Relaxed structures from a DFT study of these cases:
- Sn on In's site with added H near the interface of amorphous Al2O3 on amorphous In3GaZn2O8
- Sn on In's site near the interface of amorphous Al2O3 on amorphous In3GaZn2O8

They can include metastable forms and reference structures, such as a clean host or a free molecule. Learned potentials proposed many of the starting structures, and made any amorphous part.

A periodic cell (Al52Ga10HIn29O158SnZn20, charge +2), relaxed in r2SCAN:
271
Lattice="11 0 0 0 11 0 0 0 26.1985" pbc="T T T"
O 0.395 10.127 0.202
In 8.325 3.515 0.314
O 7.556 9.437 0.274
In 2.549 3.769 0.591
O 5.609 7.124 0.642
Zn 6.886 0.207 0.72
Zn 3.571 0.393 0.756
O 9.284 5.195 1.004
Ga 5.759 5.235 1.067
In 3.536 7.47 1.105
In 9.45 9.151 1.058
O 5.997 3.185 1.182
O 1.387 7.784 1.198
O 3.87 5.229 1.427
In 0.135 6.09 1.424
Zn 0.018 2.545 1.584
O 3.323 9.726 1.74
O 9.149 2.304 1.772
O 3.341 2.085 1.925
Zn 1.379 9.745 1.942
O 1.056 4.045 2.293
O 5.917 0.121 2.418
O 9.457 7.547 2.442
O 0.905 0.887 2.515
O 8.976 10.582 2.52
Zn 8.483 5.761 2.674
In 5.357 2.115 2.815
O 6.553 5.64 2.794
O 4.003 7.313 3.198
Zn 4.088 5.202 3.395
Ga 10.434 0.191 3.46
Ga 2.358 1.613 3.453
Zn 8.822 2.76 3.582
In 4.291 9.511 3.579
O 0.593 6.583 3.675
O 0.3 9.517 3.65
In 7.406 10.686 3.937
O 9.418 4.54 4.041
O 7.14 1.883 4.134
Ga 10.205 7.806 4.144
O 4.726 3.563 4.202
O 3.557 0.426 4.289
In 0.644 4.494 4.326
Zn 2.357 7.169 4.315
O 6.161 9.027 4.324
O 10.071 1.541 4.613
In 6.399 6.941 4.552
O 2.684 5.325 4.845
O 1.773 2.619 4.887
O 8.528 7.215 5.044
O 3.006 8.76 5.277
Zn 1.22 9.525 5.383
In 6.276 3.089 5.621
O 8.758 10.214 5.565
O 6.857 5.106 5.725
H 6.142 10.055 5.806
O 10.83 8.198 5.938
Zn 4.088 0.483 6.139
In 8.963 5.119 6.051
O 6.164 10.996 6.107
In 3.158 3.882 6.179
O 0.094 4.895 6.333
In 9.121 1.089 6.436
O 5.251 7.077 6.351
Zn 1.122 1.61 6.483
O 4.559 2.327 6.593
O 8.078 2.952 6.746
In 8.834 8.488 6.882
O 1.371 10.689 6.877
Zn 0.372 6.637 7.075
In 3.868 8.277 7.219
Zn 5.872 5.592 7.38
O 10.601 1.832 7.6
O 2.106 2.841 7.691
O 9.338 6.519 7.671
O 4.296 10.353 7.769
O 1.787 7.808 7.895
O 4.194 4.71 8.049
O 7.137 8.859 8.143
Ga 0.935 9.528 8.218
Sn 6.351 10.761 8.193
O 8.246 0.491 8.311
In 3.953 2.554 8.702
O 5.926 1.682 8.841
In 7.755 2.834 8.85
O 10.161 9.229 8.781
O 6.83 4.843 8.928
In 0.378 3.047 9.081
Zn 8.65 5.633 9.262
O 4.365 8.088 9.338
O 9.458 3.882 9.641
Zn 2.25 7.508 9.846
O 1.732 9.688 9.887
O 3.197 1.117 10.028
In 3.85 10.127 9.996
In 9.293 0.07 10.079
In 4.817 5.191 10.073
In 6.56 8.23 10.162
O 6.019 10.32 10.195
Ga 10.155 8.075 10.339
O 10.789 1.413 10.417
O 1.876 3.72 10.351
O 8.495 7.223 10.421
O 0.502 6.892 10.58
Zn 1.412 0.472 10.709
O 4.662 3.218 10.681
O 7.946 1.68 10.774
Zn 5.978 1.667 10.958
O 3.194 6.302 11.047
O 6.008 6.435 11.22
O 9.834 9.543 11.492
Ga 3.012 2.705 11.561
In 9.271 2.877 11.835
In 1.442 5.279 11.831
Zn 7.927 6.294 12.137
O 3.705 9.53 12.057
O 2.077 1.275 12.345
In 4.474 7.447 12.327
O 10.862 3.978 12.382
O 7.949 4.443 12.535
O 6.253 8.639 12.517
O 5.268 1.252 12.69
O 2.934 4.06 12.813
Zn 5.446 10.37 12.862
O 9.996 1.38 13.298
Ga 9.896 8.976 13.279
O 8.666 7.571 13.434
Ga 0.814 1.421 13.634
O 0.591 8.355 13.69
In 2.409 9.453 13.673
O 0.911 5.647 13.978
O 3.383 7.519 14.008
Al 10.946 4.211 14.114
Ga 5.856 2.079 14.207
O 5.671 3.916 14.213
Al 7.535 4.196 14.246
Zn 3.819 4.47 14.376
O 7.674 2.39 14.451
In 7.109 8.469 14.538
O 1.267 10.93 14.602
O 0.911 2.881 14.736
O 6.292 10.39 14.664
O 9.38 9.911 14.803
O 9.411 4.505 14.929
Al 0.727 7.068 14.919
In 9.114 1.067 15.221
O 7.263 5.704 15.303
O 3.035 9.373 15.72
O 10.178 7.234 15.813
O 5.212 1.554 15.908
O 4.028 5.756 15.901
Al 8.954 5.938 15.918
Al 3.618 7.623 15.864
O 5.602 7.67 15.908
O 1.891 6.871 16.2
Al 6.107 0.04 16.276
O 2.984 3.515 16.275
Al 9.741 8.938 16.29
Al 1.793 10.508 16.296
Al 5.759 5.834 16.364
Al 1.197 2.636 16.501
O 8.054 8.456 16.594
O 10.359 2.056 16.688
Al 2.349 5.184 16.693
O 7.787 0.382 16.782
O 2.023 1.135 16.888
Al 4.515 2.855 16.949
O 0.25 9.698 16.948
O 0.616 4.302 17.058
O 5.727 4.16 17.196
Al 9.754 3.551 17.448
O 5.469 9.834 17.388
O 8.861 5.124 17.483
Al 6.519 8.268 17.472
O 8.017 2.856 17.856
O 6.603 6.4 17.945
O 3.833 7.748 17.851
Al 7.247 4.437 18.107
O 2.561 10.244 18.217
Al 7.888 1.195 18.352
O 4.181 2.014 18.443
O 2.526 5.302 18.444
Al 4.067 9.4 18.353
Al 2.511 1.124 18.716
Al 0.801 9.605 18.687
O 1.399 2.568 18.825
Al 2.693 6.96 18.944
Al 1.095 4.37 19.094
O 6.445 0.584 19.19
O 10.158 3.486 19.237
O 1.305 7.987 19.172
O 6.809 8.551 19.234
O 10.133 9.085 19.311
O 9.304 0.871 19.378
O 0.014 5.737 19.498
O 0.766 0.201 19.576
Al 10.861 1.846 19.562
Al 7.196 6.82 19.672
O 7.482 4.742 19.866
Al 10.646 7.433 19.938
Al 5.039 1.536 19.95
Al 9.408 5.04 20.024
O 8.9 6.81 20.057
O 4.516 9.37 20.146
Al 6.367 9.99 20.303
Al 9.46 10.351 20.292
O 3.334 0.873 20.402
O 3.427 6.793 20.535
O 5.874 2.849 20.932
O 1.842 4.312 20.889
O 5.917 6.406 20.857
O 7.953 10.205 21.101
O 0.418 1.907 21.3
Al 6.1 4.658 21.292
Al 4.812 7.777 21.283
O 5.539 0.368 21.421
Al 0.93 0.192 21.471
Al 3.768 10.476 21.502
Al 2.945 5.502 21.621
O 2.053 9.829 21.57
O 9.764 4.676 21.735
O 0.14 7.423 21.653
O 10.39 10.412 21.772
O 6.158 8.774 21.974
Al 1.389 3.093 22.082
O 4.359 4.585 22.2
Al 6.423 1.717 22.25
Al 1.698 8.153 22.401
Al 0.158 5.757 22.557
O 3.63 8.286 22.585
O 8.12 2.152 22.682
Al 7.567 9.499 22.668
O 7.151 4.785 22.809
O 1.931 6.323 22.797
Al 8.708 3.878 22.903
O 2.782 2.394 22.976
O 0.704 4.066 23.317
O 3.941 10.891 23.335
O 0.984 0.423 23.476
Al 4.131 3.408 23.507
O 9.002 8.858 23.502
Al 10.471 9.992 23.466
O 5.575 2.377 23.683
O 7.038 10.978 23.651
Al 2.624 0.877 23.895
O 0.76 8.8 23.885
O 10.157 5.935 24.012
O 5.029 6.415 24.104
Al 8.354 1.228 24.224
Al 6.567 5.71 24.23
Al 4.139 7.87 24.204
Al 5.374 10.746 24.363
Al 9.32 7.362 24.479
O 9.79 0.285 24.602
O 9.276 3.506 24.555
O 7.604 7.045 24.846
O 5.384 9.048 24.835
Al 10.966 4.137 24.896
O 4.012 3.408 25.293
Al 0.476 0.73 25.365
O 2.835 8.048 25.366
O 2.305 0.801 25.587
Al 5.682 2.607 25.596
O 6.577 4.551 25.578
Al 1.049 8.441 25.642
O 7.444 1.762 25.654
O 5.166 0.751 25.827
O 0.334 2.478 25.834
Al 6.569 8.152 25.814
O 10.29 7.812 25.881
O 1.059 5.048 25.985

A periodic cell (Al52Ga10HIn29O158SnZn20, charge +2), relaxed in r2SCAN:
271
Lattice="11 0 0 0 11 0 0 0 26.1985" pbc="T T T"
O 0.384 10.139 0.214
In 8.326 3.488 0.291
O 7.542 9.433 0.28
In 2.539 3.733 0.586
O 5.596 7.11 0.641
Zn 6.874 0.178 0.812
Zn 3.561 0.364 0.762
Ga 5.746 5.211 1.038
O 9.325 5.157 0.959
In 3.524 7.451 1.104
In 9.419 9.16 1.108
O 5.976 3.163 1.155
O 1.381 7.788 1.208
O 3.862 5.202 1.421
In 0.149 6.082 1.41
Zn 0.031 2.499 1.583
O 9.162 2.263 1.728
O 3.306 9.698 1.745
O 3.31 2.048 1.929
Zn 1.361 9.767 1.954
O 1.057 4.008 2.295
O 9.446 7.51 2.435
O 5.865 0.085 2.497
O 0.863 0.846 2.561
Zn 8.514 5.707 2.617
O 8.874 10.539 2.615
O 6.587 5.588 2.741
In 5.345 2.109 2.791
O 4.013 7.271 3.2
Zn 4.075 5.147 3.387
Ga 10.358 0.153 3.507
Ga 2.337 1.579 3.469
Zn 8.836 2.752 3.529
O 0.587 6.543 3.642
In 4.318 9.495 3.56
O 0.273 9.486 3.653
O 7.148 1.945 4.026
O 9.406 4.533 4.029
Ga 10.209 7.774 4.127
O 4.701 3.513 4.201
In 7.299 10.695 4.163
O 3.513 0.369 4.306
In 0.625 4.461 4.316
Zn 2.335 7.146 4.255
O 6.16 8.934 4.277
In 6.478 6.906 4.446
O 10.044 1.551 4.622
O 1.757 2.598 4.901
O 2.692 5.332 4.855
O 8.547 7.182 5.049
O 3.007 8.686 5.277
Zn 1.229 9.509 5.366
In 6.282 2.974 5.62
O 8.85 10.206 5.601
O 6.749 5.107 5.68
O 10.868 8.142 5.916
Zn 4.295 0.544 6.044
In 8.929 5.088 6.042
O 6.358 0.447 6.105
In 3.103 3.879 6.181
O 0.083 4.867 6.318
In 9.104 1.121 6.452
Zn 1.138 1.582 6.514
O 4.516 2.407 6.628
O 5.512 7.303 6.607
O 8.1 3.039 6.753
In 8.91 8.485 6.869
O 1.342 10.654 6.874
Zn 0.376 6.593 7.066
H 6.171 7.915 7.076
In 3.765 8.343 7.224
Zn 5.865 5.472 7.368
O 10.603 1.841 7.607
O 2.087 2.857 7.721
O 9.323 6.493 7.658
O 4.36 10.375 7.659
O 1.753 7.793 7.915
O 4.156 4.803 8.048
O 7.098 8.83 7.995
Sn 6.389 10.816 8.049
Ga 0.903 9.526 8.227
O 8.278 0.505 8.346
In 3.948 2.577 8.706
O 10.14 9.21 8.78
O 5.93 1.71 8.862
In 7.758 2.842 8.864
O 6.82 4.835 8.954
In 0.368 3.053 9.095
Zn 8.641 5.636 9.261
O 4.346 8.129 9.305
O 9.454 3.892 9.664
Zn 2.222 7.557 9.877
O 1.754 9.694 9.87
O 3.206 1.114 10.005
In 3.896 10.16 9.957
In 9.272 0.104 10.135
In 4.781 5.227 10.075
In 6.553 8.257 10.11
O 6.072 10.319 10.08
Ga 10.133 8.087 10.347
O 10.805 1.413 10.427
O 1.863 3.753 10.363
O 8.467 7.25 10.395
O 0.479 6.912 10.607
Zn 1.435 0.479 10.701
O 4.631 3.251 10.679
O 7.941 1.706 10.806
Zn 5.964 1.692 10.938
O 3.179 6.348 11.055
O 5.993 6.481 11.188
O 9.829 9.555 11.499
Ga 2.994 2.753 11.574
In 1.428 5.314 11.842
In 9.256 2.916 11.856
O 3.711 9.564 12.036
Zn 7.899 6.336 12.127
O 2.084 1.307 12.338
In 4.479 7.489 12.321
O 10.862 3.993 12.394
O 7.936 4.488 12.535
O 6.259 8.673 12.509
O 5.279 1.274 12.677
O 2.931 4.107 12.821
Zn 5.445 10.395 12.868
O 9.995 1.394 13.296
Ga 9.898 8.992 13.288
O 8.662 7.592 13.43
Ga 0.814 1.441 13.626
O 0.595 8.376 13.694
In 2.417 9.474 13.666
O 0.903 5.67 13.986
O 3.392 7.544 14.004
Al 10.947 4.229 14.126
Ga 5.86 2.099 14.2
O 5.669 3.936 14.211
Al 7.531 4.224 14.246
O 7.679 2.416 14.437
Zn 3.822 4.496 14.384
In 7.107 8.491 14.54
O 1.273 10.95 14.592
O 0.912 2.895 14.736
O 6.287 10.41 14.666
O 9.378 9.93 14.806
O 9.407 4.525 14.928
Al 0.724 7.092 14.926
In 9.113 1.088 15.22
O 7.261 5.726 15.306
O 3.034 9.391 15.717
O 10.172 7.254 15.816
O 5.213 1.575 15.901
O 4.027 5.777 15.905
Al 8.952 5.954 15.921
Al 3.618 7.642 15.865
O 5.601 7.689 15.91
O 1.891 6.889 16.201
Al 6.104 0.059 16.279
O 2.983 3.534 16.276
Al 9.736 8.958 16.296
Al 1.792 10.524 16.291
Al 5.758 5.853 16.369
Al 1.197 2.65 16.502
O 8.05 8.478 16.596
O 10.357 2.072 16.688
Al 2.345 5.201 16.695
O 7.784 0.402 16.778
O 2.024 1.149 16.885
Al 4.514 2.872 16.948
O 0.25 9.715 16.947
O 0.613 4.317 17.056
O 5.728 4.176 17.195
O 5.465 9.85 17.39
Al 9.755 3.565 17.453
O 8.86 5.137 17.483
Al 6.517 8.284 17.474
O 8.017 2.868 17.859
O 6.604 6.414 17.946
O 3.831 7.763 17.852
Al 7.248 4.449 18.107
O 2.56 10.257 18.214
Al 7.889 1.208 18.353
O 4.183 2.026 18.439
O 2.522 5.315 18.445
Al 4.065 9.414 18.356
Al 2.511 1.135 18.715
Al 0.801 9.617 18.688
O 1.397 2.579 18.823
Al 2.693 6.972 18.947
Al 1.095 4.381 19.102
O 6.447 0.592 19.189
O 10.158 3.497 19.242
O 1.304 7.999 19.173
O 6.808 8.561 19.235
O 10.132 9.094 19.308
O 9.304 0.879 19.379
O 0.012 5.746 19.505
O 0.766 0.21 19.58
Al 10.861 1.854 19.566
Al 7.195 6.83 19.676
Al 5.041 1.543 19.946
O 7.482 4.752 19.867
Al 10.646 7.444 19.943
Al 9.407 5.051 20.035
O 8.898 6.821 20.063
O 4.512 9.376 20.148
Al 6.365 9.996 20.306
Al 9.459 10.358 20.293
O 3.338 0.881 20.398
O 3.426 6.797 20.535
O 5.877 2.852 20.931
O 1.843 4.314 20.89
O 5.915 6.41 20.858
O 7.953 10.208 21.103
O 0.415 1.915 21.302
Al 6.099 4.662 21.293
Al 4.807 7.781 21.285
O 5.539 0.371 21.418
Al 0.927 0.199 21.482
Al 3.769 10.487 21.503
Al 2.945 5.505 21.623
O 2.056 9.838 21.575
O 9.759 4.684 21.746
O 0.14 7.432 21.658
O 10.389 10.412 21.773
O 6.156 8.775 21.969
Al 1.388 3.098 22.087
Al 6.418 1.717 22.249
O 4.359 4.582 22.198
Al 1.699 8.161 22.409
Al 0.159 5.767 22.567
O 3.629 8.284 22.59
O 8.114 2.137 22.692
Al 7.566 9.489 22.666
O 7.15 4.778 22.808
O 1.933 6.329 22.797
Al 8.705 3.864 22.904
O 2.782 2.393 22.974
O 0.707 4.077 23.319
O 3.947 10.892 23.338
O 0.986 0.43 23.471
Al 4.131 3.405 23.508
O 9 8.849 23.498
Al 10.464 9.985 23.465
O 5.57 2.363 23.684
O 7.031 10.955 23.655
Al 2.628 0.876 23.895
O 0.758 8.806 23.894
O 10.176 5.951 24.033
O 5.024 6.401 24.104
Al 8.335 1.192 24.228
Al 6.568 5.706 24.228
Al 4.128 7.853 24.21
Al 5.373 10.727 24.377
O 9.286 3.515 24.55
Al 9.318 7.368 24.498
O 9.79 0.28 24.597
O 7.599 7.044 24.849
O 5.374 9.03 24.839
Al 10.967 4.156 24.901
O 4.01 3.387 25.291
Al 0.475 0.729 25.359
O 2.822 8.038 25.368
O 2.306 0.783 25.586
Al 5.675 2.568 25.594
O 6.587 4.548 25.573
O 7.435 1.737 25.655
Al 1.036 8.453 25.657
O 5.168 0.722 25.849
O 0.356 2.48 25.83
Al 6.56 8.144 25.822
O 10.272 7.838 25.902
O 1.081 5.048 25.985

A periodic cell (Al52Ga10HIn29O158SnZn20, charge +2), relaxed in r2SCAN:
271
Lattice="11 0 0 0 11 0 0 0 26.1985" pbc="T T T"
O 0.382 10.132 0.209
In 8.318 3.492 0.294
O 7.527 9.429 0.297
In 2.528 3.733 0.589
O 5.583 7.103 0.638
Zn 6.853 0.171 0.833
Zn 3.558 0.346 0.762
Ga 5.734 5.209 1.039
O 9.305 5.171 0.952
In 3.517 7.451 1.115
In 9.414 9.161 1.109
O 5.952 3.159 1.162
O 1.374 7.782 1.205
O 3.855 5.191 1.442
In 0.136 6.082 1.398
Zn 0.004 2.493 1.585
O 9.137 2.276 1.741
O 3.297 9.688 1.756
O 3.304 2.027 1.94
Zn 1.349 9.764 1.953
O 1.042 4.008 2.276
O 9.434 7.516 2.443
O 5.824 0.072 2.526
O 0.802 0.837 2.554
Zn 8.504 5.703 2.622
O 8.861 10.549 2.608
O 6.571 5.585 2.743
In 5.333 2.12 2.807
O 4.024 7.269 3.206
Ga 2.292 1.54 3.437
Zn 4.093 5.132 3.406
Ga 10.328 0.125 3.558
Zn 8.83 2.742 3.553
O 0.589 6.548 3.634
In 4.317 9.496 3.579
O 0.275 9.475 3.652
O 7.13 1.942 4
O 9.409 4.526 4.014
Ga 10.206 7.772 4.132
In 7.303 10.677 4.161
O 3.358 0.29 4.337
O 4.669 3.48 4.272
In 0.62 4.479 4.3
Zn 2.344 7.128 4.251
O 6.147 8.935 4.342
In 6.478 6.886 4.466
O 10.031 1.533 4.682
O 1.722 2.597 4.848
O 2.69 5.316 4.859
O 8.552 7.151 5.053
O 3.026 8.647 5.301
Zn 1.252 9.489 5.347
O 8.94 10.129 5.52
O 6.736 5.023 5.639
In 6.247 2.795 5.698
O 10.902 8.13 5.919
In 8.906 5.048 6.034
In 3.142 3.79 6.105
Zn 3.603 0.41 6.242
O 6.697 0.567 6.176
O 0.06 4.836 6.307
Zn 0.946 1.674 6.404
In 8.98 1.045 6.471
O 4.407 2.182 6.612
O 5.564 7.238 6.616
O 8.096 3.048 6.788
O 1.534 10.701 6.832
In 8.927 8.465 6.865
Zn 0.376 6.562 7.054
H 6.211 7.875 7.081
In 3.807 8.242 7.221
Zn 5.914 5.385 7.34
O 10.542 1.711 7.64
O 9.328 6.473 7.648
O 4.4 10.295 7.619
O 2.03 2.846 7.664
O 1.779 7.772 7.895
O 4.196 4.71 8.003
O 7.1 8.829 7.968
Sn 6.378 10.829 8.038
Ga 0.962 9.534 8.172
O 8.276 0.45 8.424
In 3.902 2.569 8.69
O 10.203 9.193 8.723
O 5.921 1.723 8.848
In 7.768 2.829 8.887
O 6.832 4.827 8.973
In 0.361 3.01 9.069
Zn 8.662 5.625 9.258
O 4.372 8.082 9.298
O 9.473 3.88 9.662
O 1.771 9.676 9.839
Zn 2.224 7.533 9.859
In 3.904 10.119 9.947
O 3.207 1.068 9.95
In 4.811 5.206 10.052
In 6.566 8.247 10.081
O 6.055 10.306 10.066
In 9.282 0.113 10.179
O 1.866 3.728 10.339
Ga 10.16 8.09 10.301
O 8.487 7.258 10.371
O 10.823 1.412 10.45
O 0.487 6.898 10.59
Zn 1.454 0.467 10.681
O 4.616 3.234 10.67
O 7.932 1.716 10.83
Zn 5.947 1.684 10.923
O 3.192 6.322 11.029
O 6.009 6.473 11.175
O 9.859 9.54 11.481
Ga 2.99 2.764 11.576
In 1.429 5.305 11.823
In 9.26 2.92 11.865
O 3.713 9.543 12.023
Zn 7.909 6.345 12.11
O 2.104 1.3 12.322
In 4.488 7.469 12.303
O 10.878 3.981 12.391
O 7.948 4.498 12.53
O 6.264 8.662 12.502
O 5.282 1.261 12.67
O 2.928 4.113 12.82
Zn 5.452 10.383 12.856
O 10.007 1.382 13.288
Ga 9.91 8.981 13.275
O 8.669 7.59 13.419
Ga 0.827 1.433 13.61
O 0.606 8.369 13.688
In 2.43 9.459 13.66
O 0.909 5.667 13.975
O 3.409 7.532 13.995
Al 10.96 4.224 14.122
Ga 5.868 2.091 14.189
O 5.676 3.928 14.197
Al 7.536 4.222 14.237
O 7.689 2.412 14.421
Zn 3.831 4.497 14.379
In 7.113 8.484 14.532
O 1.292 10.944 14.579
O 0.921 2.884 14.728
O 6.293 10.404 14.658
O 9.388 9.923 14.794
O 9.417 4.517 14.921
Al 0.73 7.083 14.921
In 9.12 1.082 15.211
O 7.269 5.721 15.301
O 3.041 9.379 15.71
O 10.178 7.247 15.809
O 5.223 1.57 15.892
O 4.037 5.769 15.903
Al 8.961 5.944 15.916
Al 3.627 7.633 15.859
O 5.609 7.683 15.906
O 1.899 6.88 16.193
Al 6.109 0.053 16.271
O 2.991 3.527 16.27
Al 9.743 8.953 16.285
Al 1.8 10.517 16.283
Al 5.767 5.848 16.367
Al 1.204 2.642 16.495
O 8.056 8.476 16.588
O 10.364 2.065 16.68
Al 2.352 5.192 16.692
O 7.79 0.397 16.771
O 2.031 1.142 16.878
Al 4.522 2.865 16.941
O 0.257 9.71 16.937
O 0.62 4.309 17.047
O 5.736 4.169 17.188
Al 9.761 3.557 17.448
O 5.471 9.845 17.384
O 8.866 5.128 17.478
Al 6.525 8.28 17.47
O 3.837 7.755 17.848
O 8.024 2.86 17.855
O 6.611 6.409 17.942
Al 7.254 4.441 18.104
O 2.566 10.249 18.207
Al 7.894 1.199 18.348
O 4.19 2.019 18.433
O 2.526 5.308 18.442
Al 4.071 9.406 18.353
Al 2.518 1.128 18.71
Al 0.805 9.611 18.68
O 1.402 2.571 18.817
Al 2.697 6.966 18.944
Al 1.099 4.373 19.1
O 6.452 0.586 19.187
O 10.164 3.49 19.236
O 1.308 7.992 19.166
O 6.812 8.556 19.231
O 10.136 9.088 19.302
O 9.309 0.87 19.374
O 0.015 5.739 19.501
O 0.772 0.202 19.576
Al 10.867 1.846 19.561
Al 7.197 6.824 19.673
Al 5.046 1.538 19.943
O 7.485 4.745 19.863
Al 10.649 7.438 19.937
Al 9.41 5.043 20.03
O 8.901 6.814 20.058
O 4.515 9.37 20.145
Al 6.368 9.99 20.305
Al 9.461 10.349 20.29
O 3.343 0.875 20.392
O 3.426 6.791 20.535
O 5.877 2.847 20.932
O 1.844 4.307 20.887
O 5.917 6.404 20.855
O 7.955 10.202 21.103
O 0.418 1.906 21.298
Al 6.098 4.657 21.293
Al 4.808 7.775 21.286
O 5.541 0.366 21.417
Al 0.928 0.191 21.477
Al 3.772 10.484 21.5
Al 2.944 5.499 21.623
O 2.06 9.834 21.575
O 9.757 4.676 21.742
O 0.142 7.427 21.652
O 10.392 10.404 21.77
O 6.156 8.77 21.968
Al 1.386 3.092 22.085
O 4.357 4.576 22.199
Al 6.415 1.713 22.253
Al 1.699 8.155 22.409
Al 0.155 5.763 22.566
O 3.628 8.276 22.591
O 8.11 2.135 22.696
Al 7.565 9.488 22.666
O 7.148 4.775 22.81
O 1.93 6.322 22.797
Al 8.704 3.861 22.904
O 2.778 2.387 22.974
O 0.701 4.069 23.316
O 3.947 10.888 23.338
O 0.982 0.423 23.474
Al 4.126 3.401 23.511
O 8.998 8.849 23.501
Al 10.463 9.983 23.465
O 5.563 2.357 23.688
O 7.028 10.953 23.657
Al 2.625 0.869 23.895
O 0.754 8.799 23.892
O 10.165 5.949 24.024
O 5.021 6.394 24.103
Al 8.33 1.193 24.236
Al 6.564 5.701 24.231
Al 4.125 7.847 24.212
Al 5.371 10.722 24.379
Al 9.312 7.364 24.498
O 9.786 0.278 24.598
O 9.281 3.51 24.552
O 5.371 9.025 24.839
Al 10.965 4.141 24.899
O 7.593 7.041 24.852
O 4 3.382 25.295
Al 0.472 0.723 25.361
O 2.82 8.034 25.372
O 2.305 0.779 25.587
Al 5.666 2.563 25.6
O 6.577 4.542 25.577
O 7.426 1.736 25.663
Al 1.033 8.448 25.655
O 0.352 2.474 25.831
Al 6.554 8.139 25.826
O 5.165 0.713 25.856
O 10.266 7.834 25.903
O 1.074 5.048 25.975
